Relaxed crystal structures

NaIn2AsSe2 (I-4m2), relaxed in r2SCAN+rVV10:
{"group": "I-4m2", "cell": {"a": 4.233, "c": 19.788}, "sites": [["Na", "2a", 0, 0, 0], ["In", "4e", 0, 0, 0.3276], ["As", "2c", 0, 0.5, 0.25], ["Se", "4f", 0, 0.5, 0.5948]]}
